Relaxed surfaces of SnTiO3 (I4/m)

Miller indices refer to the conventional cell with roughly a = 12.2 Å, c = 3.7 Å. A slab's termination, or an adsorbate's site, needn't be the most stable one. Unless it was free, the lattice is the bulk crystal's, which may come from another functional.

A (110) slab with O added as an adsorbate (25 O, 8 Sn and 8 Ti atoms), relaxed in r2SCAN with the first 20 atoms held:
41
Lattice="7.4481 0 0 1.862 8.8428 0 0 0 22.7686" pbc="T T F"
Sn 3.724 6.073 6.236
Sn 7.448 6.073 6.236
O 3.724 4.124 6.836
O 7.448 4.124 6.836
O 1.862 6.267 7.422
O 5.586 6.267 7.422
O 3.724 1.674 8.306
O 7.448 1.674 8.306
Sn 1.862 0.416 8.461
Sn 5.586 0.416 8.461
Ti 3.724 3.499 8.468
Ti 7.448 3.499 8.468
O 1.862 3.638 9.04
O 5.586 3.638 9.04
O 3.724 5.53 9.336
O 7.448 5.53 9.336
Ti 1.862 6.025 9.274
Ti 5.586 6.025 9.274
O 1.862 7.735 9.82
O 5.586 7.735 9.82
O 1.626 1.046 10.535
O 5.633 1.028 10.544
O 3.723 3.269 10.829
Ti 1.865 2.833 11.049
O 7.435 3.341 10.952
Ti 5.575 2.853 11.056
O 1.883 5.163 11.196
O 5.588 5.281 11.251
Sn 2.037 8.487 11.652
Ti 3.712 5.444 11.814
Ti 7.484 5.351 11.812
Sn 6.005 8.554 11.77
O 3.563 7.234 12.007
O 7.707 7.269 11.953
O 1.995 2.673 12.849
O 5.414 2.702 12.841
O 7.357 0.75 13.16
O 7.469 4.675 13.362
O 3.705 4.867 13.447
Sn 7.461 2.572 14.088
Sn 3.709 2.956 14.153

A (110) slab (24 O, 8 Sn and 8 Ti atoms), relaxed in r2SCAN with the first 20 atoms held:
40
Lattice="7.4481 0 0 1.862 8.8428 0 0 0 22.7686" pbc="T T F"
Sn 3.724 6.073 6.236
Sn 7.448 6.073 6.236
O 3.724 4.124 6.836
O 7.448 4.124 6.836
O 1.862 6.267 7.422
O 5.586 6.267 7.422
O 3.724 1.674 8.306
O 7.448 1.674 8.306
Sn 1.862 0.416 8.461
Sn 5.586 0.416 8.461
Ti 3.724 3.499 8.468
Ti 7.448 3.499 8.468
O 1.862 3.638 9.04
O 5.586 3.638 9.04
O 3.724 5.53 9.336
O 7.448 5.53 9.336
Ti 1.862 6.025 9.274
Ti 5.586 6.025 9.274
O 1.862 7.735 9.82
O 5.586 7.735 9.82
O 1.868 1.107 10.448
O 5.586 1.106 10.449
O 3.724 3.313 10.931
O 7.448 3.31 10.931
Ti 1.863 2.817 10.992
Ti 5.586 2.816 10.992
O 1.861 5.203 11.227
O 5.586 5.206 11.228
Ti 3.724 5.343 11.8
Ti 7.448 5.343 11.799
Sn 1.854 8.423 11.809
Sn 5.578 8.426 11.807
O 3.721 7.168 11.963
O 7.448 7.168 11.964
O 1.864 2.574 12.845
O 5.586 2.575 12.844
O 3.724 4.717 13.432
O 7.448 4.717 13.431
Sn 3.726 2.768 14.03
Sn 7.45 2.767 14.028

A (110) slab with O added as an adsorbate (25 O, 8 Sn and 8 Ti atoms), relaxed in HSE06+D4 with the first 20 atoms held:
41
Lattice="7.4481 0 0 1.862 8.8428 0 0 0 22.7686" pbc="T T F"
Sn 3.724 6.073 6.236
Sn 7.448 6.073 6.236
O 3.724 4.124 6.836
O 7.448 4.124 6.836
O 1.862 6.267 7.422
O 5.586 6.267 7.422
O 3.724 1.674 8.306
O 7.448 1.674 8.306
Sn 1.862 0.416 8.461
Sn 5.586 0.416 8.461
Ti 3.724 3.499 8.468
Ti 7.448 3.499 8.468
O 1.862 3.638 9.04
O 5.586 3.638 9.04
O 3.724 5.53 9.336
O 7.448 5.53 9.336
Ti 1.862 6.025 9.274
Ti 5.586 6.025 9.274
O 1.862 7.735 9.82
O 5.586 7.735 9.82
O 1.662 1.06 10.521
O 5.624 1.05 10.515
O 3.72 3.288 10.801
O 7.437 3.336 10.926
Ti 1.867 2.816 11.015
Ti 5.573 2.831 11.018
O 1.876 5.179 11.172
O 5.587 5.3 11.228
Sn 1.994 8.4 11.673
Ti 7.48 5.316 11.782
Ti 3.711 5.409 11.768
Sn 5.923 8.509 11.8
O 3.548 7.199 11.993
O 7.682 7.245 11.955
O 2.016 2.656 12.811
O 5.386 2.674 12.784
O 7.36 0.732 13.122
O 7.461 4.649 13.317
O 3.714 4.851 13.39
Sn 7.522 2.528 14.07
Sn 3.739 2.95 14.115
